Relaxed structures from a DFT study of these cases:
- an O vacancy with added N near the interface of amorphous Al2O3 on amorphous InGaZnO4
- an O vacancy near the interface of amorphous Al2O3 on amorphous InGaZnO4

They can include metastable forms and reference structures, such as a clean host or a free molecule. Learned potentials proposed many of the starting structures, and made any amorphous part.

A periodic cell (Al52Ga20In20NO157Zn20, charge +4, net moment 1 μB), relaxed in r2SCAN:
270
Lattice="11 0 0 0 11 0 0 0 25.6374" pbc="T T T"
Ga 8.283 3.742 0.082
O 7.62 9.468 0.234
O 0.34 9.986 0.23
In 2.616 4.002 0.479
O 5.759 7.173 0.617
Zn 3.534 0.611 0.737
Zn 6.871 0.125 0.831
Ga 5.724 5.305 1.087
O 9.048 5.253 1.116
In 3.663 7.569 1.075
In 9.469 9.181 1.084
O 5.858 3.24 1.179
O 1.493 7.8 1.164
O 3.878 5.424 1.342
In 0.074 6.229 1.276
Zn 0.057 2.988 1.569
O 9.098 3.061 1.628
O 3.38 9.888 1.639
O 0.266 1.072 1.688
O 3.054 2.275 1.675
Zn 1.503 9.722 1.827
O 0.94 4.523 2.246
O 5.8 0.34 2.46
O 9.643 7.577 2.547
O 8.744 10.703 2.45
Ga 5.834 2.186 2.61
O 6.444 5.6 2.863
Zn 8.457 5.896 2.982
Ga 10.332 0.384 3.091
O 4.368 7.765 3.089
O 0.367 9.81 3.444
Ga 2.882 2.116 3.474
In 4.277 9.955 3.541
Zn 8.886 2.974 3.574
O 1.035 6.784 3.683
O 7.221 2.151 3.813
O 4.636 2.778 3.917
Zn 5.003 4.796 3.965
Ga 1.342 4.945 4.006
Ga 10.73 8.059 3.975
O 2.936 0.47 4.24
Zn 2.872 7.198 4.18
In 7.36 10.991 4.174
O 9.407 4.655 4.26
In 6.066 7.405 4.316
O 1.698 3.091 4.434
O 10.117 1.569 4.483
O 3.225 5.292 4.58
O 6.01 9.467 4.571
O 7.967 6.989 4.997
Zn 1.568 10.274 4.969
O 2.919 8.903 5.063
Ga 5.736 2.538 5.533
O 6.204 4.336 5.542
O 8.782 10.164 5.485
Zn 0.135 3.022 5.659
O 10.701 8.26 5.773
O 0.857 4.984 5.91
O 6.638 1.034 5.978
In 8.324 5.083 5.954
O 5.098 6.898 6.157
In 2.795 4.117 6.349
In 9.746 0.653 6.505
O 4.162 2.454 6.62
In 8.692 8.339 6.587
Zn 0.328 6.631 6.695
O 0.83 10.885 6.664
In 3.868 8.376 6.854
Zn 2.738 0.997 6.959
O 9.719 2.734 7.041
O 1.514 2.608 7.172
O 4.151 10.472 7.216
Zn 5.731 5.471 7.337
O 9.459 6.398 7.337
O 1.77 7.766 7.537
In 6.362 10.903 7.649
Ga 0.808 9.373 7.741
O 7.462 4.56 7.805
O 7.03 8.889 7.759
O 4.008 4.605 8.056
O 8.414 0.54 8.182
In 8.063 2.676 8.548
O 10.104 9.205 8.478
Ga 4.355 2.709 8.586
O 6.057 2.013 8.699
In 0.244 3.118 8.743
O 3.265 1.21 9.038
Zn 8.667 5.6 8.956
O 4.131 8.394 9.003
Ga 3.849 10.322 9.1
O 1.922 9.842 9.243
O 5.858 6.134 9.4
Zn 2.237 7.775 9.518
O 10.902 1.264 9.631
In 6.243 8.196 9.557
O 9.502 3.936 9.654
O 5.652 10.489 9.719
Ga 4.31 5.279 9.814
O 1.72 4.053 9.92
In 9.308 0.066 10.034
Zn 1.611 0.567 10.033
O 8.369 7.214 10.03
Ga 10.002 8.094 9.964
O 0.478 7.07 10.183
O 4.349 3.504 10.431
Zn 6.1 1.299 10.56
O 8.04 1.663 10.632
O 3.184 6.429 10.762
Ga 2.706 3.081 11.245
O 9.806 9.454 11.248
In 0.998 5.449 11.347
O 2.141 1.392 11.663
In 9.29 2.965 11.702
Zn 7.858 6.447 11.711
O 5.77 8.494 11.671
Ga 4.095 7.689 11.815
O 3.22 9.384 11.857
O 5.044 1.142 12.147
O 0.174 3.533 12.106
O 8.078 4.585 12.212
Zn 5.002 10.254 12.342
O 2.562 4.263 12.708
O 10.009 1.082 12.799
O 6.036 6.275 12.83
Ga 0.868 1.146 12.96
Ga 9.79 8.895 13.029
O 8.311 7.768 13.109
O 0.384 5.657 13.33
Zn 4.061 5.261 13.422
O 0.53 8.213 13.386
Ga 2.178 9.133 13.36
Al 6.899 4.829 13.46
O 3.477 7.243 13.467
O 7.403 1.817 13.592
Ga 5.404 2.047 13.634
O 5.469 3.829 13.646
Ga 6.508 8.043 13.623
Al 0.939 4.001 13.707
O 6.127 9.895 13.979
O 1.361 10.693 13.98
O 1.174 2.352 14.236
N 8.078 2.693 14.224
Al 0.6 6.832 14.561
O 9.505 9.789 14.593
In 9.434 0.825 14.839
O 7.353 5.511 15.023
O 3.061 9.21 15.064
O 5.216 1.359 15.34
Al 3.663 7.513 15.349
O 4.112 5.663 15.414
O 5.715 7.543 15.371
Al 6.137 10.787 15.515
O 0.897 4.355 15.567
O 1.988 6.762 15.597
O 10.182 7.064 15.555
Al 1.875 10.379 15.727
O 3.087 3.324 15.924
Al 1.366 2.546 16.004
Al 5.771 5.699 15.967
Al 8.614 6.342 16.014
Al 9.847 8.79 16.023
O 7.763 0.231 16.142
Al 2.507 5.039 16.064
O 10.424 2.067 16.214
O 2.049 0.963 16.404
O 8.226 8.101 16.407
Al 4.564 2.65 16.505
O 0.4 9.577 16.458
O 5.682 4.03 16.772
O 5.538 9.721 16.79
Al 9.465 3.249 17.041
O 8.843 4.889 17.014
Al 6.547 8.194 16.954
O 3.948 7.652 17.309
O 7.825 2.614 17.361
O 6.683 6.27 17.445
Al 7.175 4.243 17.683
O 2.686 10.086 17.698
Al 7.791 0.924 17.795
O 2.538 5.213 17.839
Al 4.203 9.304 17.868
O 4.206 1.814 17.997
O 1.35 2.621 18.09
Al 2.531 0.967 18.199
Al 0.95 9.482 18.181
Al 2.8 6.851 18.393
O 1.356 7.799 18.562
O 6.403 0.384 18.71
O 9.322 0.657 18.68
O 9.97 3.275 18.727
O 6.8 8.44 18.732
O 10.228 8.968 18.723
Al 1.359 4.289 18.773
O 0.865 0.181 18.9
Al 10.846 1.742 18.925
O 0.098 5.497 18.977
Al 7.244 6.73 19.174
O 8.98 6.66 19.322
Al 10.72 7.272 19.314
O 7.483 4.614 19.389
Al 5.031 1.371 19.543
Al 9.431 4.875 19.456
O 4.577 9.267 19.647
Al 9.49 10.209 19.719
Al 6.39 9.874 19.86
O 3.286 0.736 19.975
O 3.527 6.677 19.991
O 2.051 4.173 20.409
O 5.996 6.316 20.365
O 5.921 2.716 20.453
O 0.499 1.891 20.595
O 8.001 10.155 20.572
Al 1.03 0.141 20.802
Al 6.144 4.55 20.804
Al 4.908 7.694 20.773
O 2.003 9.627 20.829
O 5.567 0.252 20.979
O 0.123 7.335 21.037
Al 3.724 10.258 21.062
O 10.446 10.398 21.142
O 9.746 4.657 21.183
Al 3.048 5.45 21.157
O 6.274 8.693 21.466
Al 1.412 2.976 21.575
O 4.45 4.515 21.705
Al 6.538 1.595 21.773
Al 1.641 8.108 21.808
Al 0.151 5.727 21.962
O 3.696 8.361 21.982
O 8.215 2.158 22.24
O 1.953 6.311 22.208
Al 7.645 9.515 22.182
O 7.168 4.738 22.317
Al 8.741 3.892 22.406
O 2.783 2.368 22.522
O 1.073 0.361 22.606
O 0.661 4.042 22.692
Al 10.641 10.189 22.916
O 3.883 10.856 22.858
Al 4.201 3.294 22.956
O 9.117 9.013 23.024
O 7.11 0.03 23.137
O 5.62 2.242 23.172
O 0.771 8.787 23.31
Al 2.516 0.82 23.378
O 10.193 5.996 23.402
O 5.088 6.5 23.488
Al 4.205 7.966 23.622
Al 6.607 5.755 23.675
Al 8.433 1.254 23.8
Al 5.383 10.837 23.807
Al 9.41 7.449 23.871
O 9.281 3.689 24.117
O 9.962 0.448 24.172
O 7.677 7.107 24.19
O 5.462 9.12 24.244
Al 0.037 4.194 24.314
O 4.115 3.457 24.706
O 2.904 8.114 24.771
O 2.144 0.68 25.041
Al 5.721 2.594 25.081
O 6.689 4.624 25.082
Al 1.111 8.427 25.055
O 7.539 1.94 25.196
Al 6.648 8.191 25.181
O 5.235 0.776 25.324
O 0.455 2.695 25.28
O 1.078 5.228 25.312
O 10.3 7.722 25.385
Al 0.398 0.849 25.462

A periodic cell (Al52Ga20In20NO157Zn20, charge +2, net moment 1 μB), relaxed in r2SCAN:
270
Lattice="11 0 0 0 11 0 0 0 25.6374" pbc="T T T"
O 0.275 9.923 0.238
Ga 8.275 3.74 0.324
O 7.59 9.492 0.28
In 2.579 3.97 0.539
O 5.688 7.171 0.605
Zn 6.905 0.245 0.722
Zn 3.593 0.559 0.742
O 8.986 5.33 1.031
Ga 5.698 5.308 1.091
In 3.596 7.549 1.105
O 1.415 7.734 1.146
In 9.43 9.121 1.117
O 5.915 3.265 1.204
In 10.97 6.152 1.189
O 3.847 5.409 1.368
O 9.062 2.662 1.613
O 3.367 9.818 1.63
O 0.416 0.969 1.747
O 3.111 2.235 1.669
Zn 10.968 2.887 1.662
Zn 1.492 9.688 1.813
O 0.919 4.459 2.209
O 5.714 0.355 2.289
O 9.689 7.533 2.54
Ga 5.824 2.144 2.601
O 8.817 10.565 2.616
O 6.436 5.619 2.861
Zn 8.464 5.817 2.87
Ga 10.398 0.345 3.13
O 4.414 7.765 3.098
Ga 2.918 2.07 3.463
Zn 8.869 2.898 3.519
O 0.438 9.751 3.468
In 4.389 9.962 3.481
O 1.123 6.725 3.693
O 7.166 2.085 3.875
O 4.65 2.772 3.914
Ga 10.814 7.989 3.943
Zn 5.021 4.789 3.984
Ga 1.323 4.877 3.989
O 3.023 0.432 4.247
O 9.36 4.616 4.184
Zn 2.946 7.157 4.23
In 6.159 7.436 4.267
In 7.599 0.024 4.408
O 10.099 1.572 4.43
O 1.709 3.023 4.413
O 6.165 9.517 4.476
O 3.227 5.238 4.586
Zn 1.643 10.218 4.944
O 8.037 7.03 5.002
O 3.025 8.881 5.081
Ga 5.812 2.501 5.5
O 6.238 4.315 5.529
Zn 0.126 2.757 5.648
O 10.814 8.204 5.74
O 8.946 10.273 5.827
O 0.809 4.872 5.882
In 8.369 5.106 5.901
O 6.752 1.075 6.13
O 5.177 6.864 6.084
In 2.775 4.043 6.307
O 4.199 2.416 6.575
In 8.798 8.322 6.596
Zn 0.404 6.56 6.656
O 1.051 10.797 6.711
In 4.022 8.372 6.831
Zn 2.829 0.927 6.906
In 9.957 0.399 7.241
O 1.538 2.543 7.171
O 9.773 2.538 7.166
Zn 5.759 5.399 7.269
O 9.525 6.381 7.299
O 4.275 10.463 7.253
O 1.917 7.612 7.545
O 7.023 8.904 7.651
Ga 1.016 9.219 7.686
O 7.544 4.547 7.754
In 6.443 10.943 7.795
O 4.009 4.561 8.027
O 10.272 9.182 8.319
Ga 4.349 2.686 8.524
In 8.095 2.693 8.58
O 8.366 0.477 8.655
O 6.07 2.07 8.718
In 0.279 3.131 8.737
Zn 8.673 5.662 8.929
O 3.277 1.201 9.001
O 4.211 8.371 8.953
Ga 3.898 10.303 9.127
O 5.902 6.074 9.287
O 2.016 9.779 9.268
O 10.878 1.118 9.378
In 6.286 8.143 9.399
O 9.578 4.042 9.611
Zn 2.386 7.742 9.586
Ga 4.365 5.237 9.777
Zn 1.611 0.558 9.906
O 1.744 4.091 9.907
O 8.449 7.349 9.878
Ga 10.081 8.228 9.899
O 5.613 10.568 9.855
O 0.552 7.174 10.227
O 4.364 3.458 10.426
In 9.325 0.428 10.638
Zn 6.039 1.531 10.599
O 7.98 2.036 10.793
O 3.331 6.389 10.815
Ga 2.703 3.089 11.22
In 1.045 5.509 11.346
O 9.8 9.475 11.264
O 6.03 8.359 11.489
O 2.092 1.397 11.559
Zn 7.668 6.952 11.613
In 9.152 3.526 11.714
O 7.805 5.087 11.87
O 3.494 9.255 11.876
O 0.134 3.567 12.033
Ga 4.374 7.511 11.978
Zn 5.252 10.197 12.124
O 5.272 1.111 12.273
O 10.059 0.896 12.652
O 2.501 4.249 12.699
Ga 0.905 1.058 12.916
O 5.77 6.41 13.009
Ga 9.853 8.921 13.046
O 8.326 7.831 13.22
O 0.335 5.66 13.333
Ga 2.345 9.035 13.328
Al 6.9 4.877 13.371
O 0.573 8.231 13.395
Zn 3.977 5.185 13.504
O 3.318 7.246 13.513
O 5.446 3.865 13.582
Ga 5.669 2.085 13.714
N 8.134 3.337 13.682
Al 0.863 3.98 13.664
Ga 6.586 8.025 13.896
O 1.515 10.641 13.888
O 7.612 2.099 13.965
O 6.151 9.852 14.004
O 1.087 2.315 14.166
Al 0.58 6.852 14.555
O 9.538 9.846 14.593
In 9.245 0.88 14.689
O 7.3 5.671 14.951
O 3.076 9.187 15.134
O 5.216 1.349 15.364
Al 3.587 7.485 15.412
O 0.849 4.305 15.542
O 4.056 5.654 15.453
O 10.155 7.108 15.547
O 5.631 7.556 15.485
Al 6.078 10.757 15.545
O 1.917 6.726 15.655
Al 1.856 10.361 15.671
Al 1.311 2.511 15.938
O 3.044 3.3 15.895
Al 5.739 5.708 15.953
Al 8.591 6.373 15.975
Al 9.816 8.837 16.028
O 7.714 0.188 16.146
O 10.315 2.062 16.075
Al 2.445 5.005 16.082
O 1.997 0.943 16.372
O 8.17 8.131 16.375
O 0.401 9.569 16.438
Al 4.532 2.64 16.484
O 5.669 4.025 16.718
O 5.494 9.71 16.837
O 8.79 4.891 16.941
Al 9.43 3.253 16.96
Al 6.513 8.191 17.015
O 7.795 2.619 17.324
O 3.878 7.631 17.356
O 6.649 6.256 17.455
Al 7.143 4.249 17.663
O 2.657 10.11 17.729
Al 7.757 0.928 17.771
O 2.499 5.175 17.858
Al 4.144 9.286 17.887
O 4.171 1.839 17.996
O 1.306 2.598 18.064
Al 2.493 0.977 18.184
Al 0.926 9.494 18.164
Al 2.733 6.823 18.42
O 9.964 3.289 18.639
O 1.315 7.812 18.565
O 6.374 0.399 18.695
O 9.284 0.67 18.671
O 10.181 8.981 18.686
Al 1.285 4.265 18.769
O 6.773 8.425 18.766
O 0.814 0.181 18.89
Al 10.8 1.739 18.915
O 0.056 5.519 18.896
Al 7.203 6.701 19.191
O 8.945 6.664 19.302
Al 10.68 7.282 19.295
O 7.463 4.627 19.367
Al 9.404 4.878 19.395
Al 5.017 1.402 19.549
O 4.533 9.259 19.657
Al 9.453 10.216 19.71
Al 6.342 9.888 19.864
O 3.227 0.776 19.968
O 3.45 6.673 20.022
O 1.951 4.181 20.428
O 5.936 6.302 20.363
O 5.928 2.721 20.469
O 0.448 1.894 20.578
O 7.962 10.161 20.555
Al 1.001 0.142 20.788
Al 6.118 4.54 20.84
Al 4.86 7.689 20.803
O 1.985 9.637 20.82
O 5.509 0.271 20.94
O 0.095 7.334 21.019
Al 3.7 10.308 21.036
O 9.781 4.619 21.083
O 10.416 10.397 21.133
Al 2.976 5.444 21.183
O 6.226 8.705 21.472
Al 1.341 2.963 21.592
O 4.388 4.51 21.697
Al 6.572 1.594 21.843
Al 1.617 8.114 21.808
Al 0.069 5.723 21.951
O 3.627 8.325 22.006
O 1.856 6.28 22.243
Al 7.585 9.576 22.187
O 8.23 2.301 22.267
O 7.164 4.829 22.325
Al 8.805 4.124 22.475
O 1.044 0.387 22.585
O 2.717 2.398 22.572
O 0.542 4.005 22.718
O 3.85 10.87 22.819
Al 10.593 10.218 22.922
O 6.99 0.075 23.034
Al 4.152 3.322 22.984
O 9.06 9.05 23.024
O 5.607 2.348 23.157
O 9.799 5.911 23.197
O 0.735 8.803 23.289
Al 2.488 0.807 23.385
O 5.015 6.478 23.475
Al 4.156 7.955 23.647
Al 6.551 5.779 23.712
Al 9.283 7.447 23.832
Al 5.349 10.841 23.778
Al 8.684 1.677 23.89
O 10.001 0.519 24.196
O 9.313 3.501 24.2
O 7.569 7.171 24.204
O 5.393 9.133 24.271
Al 0.086 3.955 24.388
O 4.082 3.492 24.735
O 2.842 8.077 24.776
O 2.162 0.541 25.043
Al 1.049 8.39 25.039
Al 5.73 2.652 25.056
O 6.677 4.61 25.077
O 5.193 0.828 25.245
O 7.498 1.943 25.198
Al 6.586 8.242 25.231
O 1.012 5.163 25.252
O 10.267 7.678 25.286
O 0.575 2.584 25.368
Al 0.447 0.757 25.532

A periodic cell (Al52Ga20In20NO157Zn20, charge +1), relaxed in r2SCAN:
270
Lattice="11 0 0 0 11 0 0 0 25.6374" pbc="T T T"
O 7.574 9.505 0.248
Ga 8.272 3.753 0.348
O 0.267 9.942 0.252
In 2.558 3.973 0.523
O 5.691 7.197 0.649
Zn 6.917 0.268 0.694
Zn 3.547 0.562 0.697
Ga 5.685 5.318 1.1
O 8.965 5.333 1.09
In 3.568 7.532 1.091
O 1.386 7.743 1.136
In 9.411 9.118 1.093
O 5.871 3.244 1.2
In 10.946 6.159 1.174
O 3.831 5.406 1.338
O 3.092 2.227 1.644
O 9.06 2.663 1.638
O 3.359 9.819 1.586
Zn 10.963 2.907 1.674
O 0.395 0.986 1.773
Zn 1.482 9.675 1.834
O 0.925 4.482 2.186
O 5.811 0.308 2.347
O 9.668 7.538 2.53
O 8.812 10.587 2.549
Ga 5.815 2.129 2.602
O 6.401 5.571 2.875
Zn 8.455 5.811 2.953
O 4.336 7.72 3.09
Ga 10.385 0.318 3.15
Ga 2.869 2.047 3.44
O 0.428 9.735 3.487
In 4.329 9.904 3.466
Zn 8.865 2.856 3.553
O 1.108 6.721 3.693
O 7.16 2.081 3.869
O 4.612 2.706 3.912
Ga 10.785 7.975 3.945
Zn 5 4.717 3.998
Ga 1.357 4.876 3.978
O 2.963 0.382 4.144
In 7.436 10.955 4.24
O 9.342 4.556 4.255
Zn 2.915 7.138 4.291
In 6.068 7.353 4.29
O 1.643 3.009 4.356
O 6.07 9.423 4.481
O 10.099 1.468 4.555
O 3.218 5.201 4.596
O 7.959 6.929 4.989
Zn 1.651 10.208 4.98
O 3.022 8.869 5.113
Ga 5.725 2.437 5.538
O 6.17 4.248 5.55
Zn 0.122 2.913 5.647
O 8.798 10.135 5.621
O 10.698 8.131 5.733
O 0.839 4.888 5.886
In 8.258 5.014 5.945
O 6.65 0.96 6.053
O 5.097 6.816 6.121
In 2.791 4.061 6.401
O 4.143 2.35 6.613
In 8.706 8.262 6.599
In 9.821 0.526 6.727
Zn 0.301 6.53 6.692
O 0.927 10.788 6.685
In 3.969 8.328 6.909
Zn 2.757 0.92 7.056
O 9.714 2.64 7.08
O 1.498 2.542 7.175
O 9.416 6.292 7.344
O 4.217 10.403 7.338
Zn 5.629 5.384 7.394
O 1.833 7.653 7.498
Ga 0.878 9.249 7.731
O 7.412 4.443 7.791
O 7.01 8.806 7.787
In 6.396 10.835 7.751
O 3.974 4.505 8.105
O 10.134 9.037 8.295
O 8.412 0.455 8.367
In 8.045 2.59 8.548
Ga 4.335 2.697 8.605
O 6.026 1.93 8.738
In 0.202 3.08 8.742
Zn 8.536 5.531 8.964
O 3.293 1.136 9.082
O 4.195 8.31 9.052
Ga 3.875 10.204 9.238
O 5.855 6.079 9.305
O 1.938 9.724 9.274
O 10.923 1.101 9.353
Zn 2.261 7.625 9.476
In 6.282 8.114 9.63
O 9.443 3.897 9.661
Ga 9.942 8.006 9.817
O 5.672 10.389 9.908
Zn 1.601 0.508 9.963
O 1.653 3.937 9.967
O 8.305 7.128 10.043
O 0.387 6.954 10.065
In 9.371 0.184 10.332
Ga 4.562 5.248 10.293
O 4.35 3.381 10.486
Zn 6.062 1.341 10.596
O 8.017 1.743 10.724
O 3.027 6.382 10.74
O 9.595 9.289 11.081
Ga 2.683 3.007 11.243
In 1.059 5.457 11.323
O 2.143 1.311 11.616
In 9.112 3.177 11.749
O 3.48 9.343 11.795
Zn 7.991 6.722 11.911
O 5.129 5.774 12.037
Ga 4.206 7.436 11.966
O 5.963 8.313 12.002
O 0.056 3.47 12.108
O 8.103 4.896 12.332
Zn 5.13 10.27 12.312
O 5.429 1.167 12.353
O 10.242 0.328 12.467
O 2.492 4.046 12.806
Ga 0.911 1.013 12.918
Ga 9.962 9.314 12.931
O 8.437 8.008 13.245
O 0.407 5.661 13.304
O 0.572 8.357 13.296
Ga 2.372 9.122 13.305
Zn 4.194 4.773 13.425
O 3.223 7.388 13.491
Al 0.798 3.935 13.689
Ga 6.226 1.988 13.753
N 8.243 2.317 13.792
Ga 6.734 8.427 13.815
O 5.838 3.783 13.867
Al 7.435 4.493 13.871
O 1.643 10.71 13.947
O 6.315 10.187 14.09
O 0.685 2.216 14.26
Al 0.607 6.958 14.435
O 9.573 9.925 14.641
In 9.46 0.932 14.843
O 8.545 3.45 14.823
O 7.346 5.866 14.926
O 3.188 9.252 15.142
O 4.104 5.713 15.285
Al 3.596 7.527 15.303
O 5.698 7.685 15.29
O 5.444 1.484 15.406
O 0.836 4.281 15.543
O 10.219 7.182 15.513
O 1.919 6.764 15.584
Al 1.992 10.407 15.707
Al 6.21 10.91 15.694
O 3.087 3.36 15.762
Al 5.758 5.846 15.879
Al 1.325 2.529 15.991
Al 2.461 5.055 15.982
Al 8.647 6.516 15.977
Al 9.899 8.902 16.024
O 7.844 0.285 16.276
O 2.142 1.015 16.329
Al 4.608 2.762 16.392
O 8.239 8.236 16.398
O 0.488 9.636 16.41
O 10.424 1.963 16.45
O 5.696 4.18 16.695
Al 9.402 3.374 16.765
O 5.537 9.763 16.84
O 8.78 5.047 16.969
Al 6.561 8.269 16.979
O 3.906 7.647 17.285
O 7.834 2.756 17.442
O 6.615 6.415 17.411
Al 7.147 4.371 17.66
O 2.715 10.181 17.694
O 2.442 5.223 17.766
Al 4.167 9.299 17.843
Al 7.815 1.069 17.855
O 4.256 1.976 17.929
O 1.436 2.656 18.01
Al 2.581 1.092 18.141
Al 0.971 9.591 18.135
Al 2.712 6.86 18.339
O 10.146 3.501 18.481
O 1.355 7.927 18.566
O 10.202 9.098 18.641
O 6.398 0.485 18.689
Al 10.832 1.826 18.702
Al 1.175 4.328 18.683
O 0.857 0.258 18.829
O 9.297 0.801 18.775
O 6.769 8.518 18.755
O 0.081 5.704 18.894
Al 7.195 6.801 19.183
Al 9.428 5.013 19.304
O 8.943 6.8 19.287
Al 10.689 7.421 19.29
O 7.455 4.777 19.35
Al 5.066 1.523 19.491
O 4.52 9.334 19.637
Al 9.45 10.297 19.702
Al 6.339 9.966 19.843
O 3.291 0.908 19.888
O 3.444 6.715 19.943
O 1.893 4.249 20.358
O 5.93 6.401 20.37
O 0.428 1.968 20.458
O 5.964 2.814 20.458
O 7.958 10.208 20.55
Al 0.956 0.234 20.733
Al 6.12 4.636 20.83
Al 4.817 7.77 20.758
O 2.025 9.771 20.835
O 5.508 0.366 20.912
O 9.763 4.7 21.005
O 0.086 7.462 21.019
Al 3.722 10.48 20.962
Al 2.942 5.492 21.101
O 10.423 10.418 21.115
Al 1.299 3.017 21.515
O 6.176 8.793 21.47
O 4.365 4.583 21.66
Al 6.569 1.667 21.839
Al 1.635 8.194 21.792
Al 0.048 5.792 21.881
O 3.585 8.268 22.008
O 1.818 6.304 22.184
Al 7.564 9.63 22.175
O 8.237 2.354 22.267
O 7.166 4.878 22.323
Al 8.834 4.2 22.441
O 0.993 0.514 22.538
O 2.694 2.472 22.519
O 0.465 4.014 22.672
O 3.832 10.931 22.78
Al 10.591 10.277 22.9
O 6.956 0.119 23.025
Al 4.133 3.392 22.954
O 9.044 9.097 23.009
O 5.596 2.421 23.145
O 9.766 5.959 23.131
Al 2.456 0.876 23.336
O 0.751 8.89 23.284
O 5.003 6.46 23.577
Al 4.13 7.934 23.642
Al 6.555 5.786 23.735
Al 9.26 7.487 23.797
Al 5.321 10.848 23.761
Al 8.691 1.739 23.889
O 9.988 0.554 24.2
O 9.302 3.552 24.212
O 7.558 7.193 24.207
O 5.354 9.141 24.26
Al 0.085 3.956 24.362
O 4.05 3.503 24.714
O 2.816 8.072 24.769
O 2.131 0.561 24.993
Al 5.705 2.671 25.045
Al 1.034 8.421 25.027
O 6.674 4.622 25.106
O 5.181 0.837 25.238
O 7.492 1.969 25.196
O 0.99 5.176 25.225
O 10.257 7.695 25.249
Al 6.552 8.253 25.227
O 0.561 2.599 25.373
Al 0.429 0.772 25.54
